Relaxed point defects in SnTe2O6 (Pa-3)

Each is one defect in a periodic cell, named by the atoms that it adds and removes. Nearby atoms may have rearranged, and its site needn't be the most stable one. Unless it was free, the lattice is the bulk crystal's, which may come from another functional.

One O vacancy (O47Sn8Te16), relaxed in r2SCAN:
71
Lattice="-8.512 -8.512 0 0 8.512 8.512 -8.512 0 -8.512" pbc="T T T"
Sn -12.847 -4.329 -8.343
Te -11.236 -1.533 -6.875
O -8.288 -0.389 -6.526
Te -14.307 -5.727 -6.039
O -13.008 -6.462 -4.844
O -15.012 -4.421 -4.828
O -6.271 -0.297 -4.563
O -8.208 -2.254 -4.525
Sn -12.755 0.013 -4.237
O -10.503 -3.998 -3.97
O -12.419 -2.015 -4.034
O -8.817 2.272 -4.011
O -10.762 0.315 -3.893
Te -10.044 -6.979 -2.757
Te -11.255 -2.769 -2.767
Te -10.004 1.576 -2.739
O -4.529 0.456 -2.339
O -8.038 4.481 -2.322
O -8.223 -3.951 -2.222
O -13.12 0.209 -2.241
O -12.51 -3.962 -2.048
O -8.776 0.36 -2.016
Te -5.81 1.568 -1.551
Te -6.991 -2.753 -1.477
Te -15.453 -2.729 -1.547
O -6.49 0.278 -0.375
O -13.057 2.194 -0.353
O -8.252 6.461 -0.397
O -8.226 -1.991 -0.291
O -15.07 0.261 -0.299
O -4.618 2.266 -0.291
O -6.239 4.619 -0.257
O -6.327 -3.998 -0.244
Sn -12.762 -4.259 -0.017
Sn -8.493 0.022 -0.02
O -10.777 -4.642 0.215
O -12.375 -2.269 0.226
O -2.059 -0.478 0.236
O -8.863 -6.579 0.322
O -10.495 -0.265 0.318
O -8.821 2.032 0.279
O -10.859 3.926 0.592
O -4.119 -2.352 0.683
Te -11.207 -1.54 1.492
Te -1.576 2.706 1.51
Te -9.956 2.651 1.632
O -8.171 -0.24 1.987
O -4.493 3.963 2.015
O -8.944 -4.51 2.221
O -12.495 -0.395 2.211
O -3.847 -0.182 2.287
O -8.725 3.898 2.29
Te -6.998 -1.508 2.723
Te -7.005 6.985 2.746
Te -5.73 2.774 2.778
O -8.252 -2.215 3.924
O -6.24 -0.309 3.946
O -4.548 2.03 4.028
O -6.455 4.006 3.99
Sn -8.493 -4.237 4.202
Sn -12.778 0.062 4.18
Sn -8.472 4.254 4.289
O -10.768 0.381 4.469
O -8.75 2.25 4.602
O -3.941 6.569 4.643
O -1.978 4.578 4.695
Te -2.725 5.839 5.869
O -8.881 0.266 6.495
O -3.934 4.664 6.705
Te -5.807 1.46 6.984
Sn -0.059 8.447 8.493
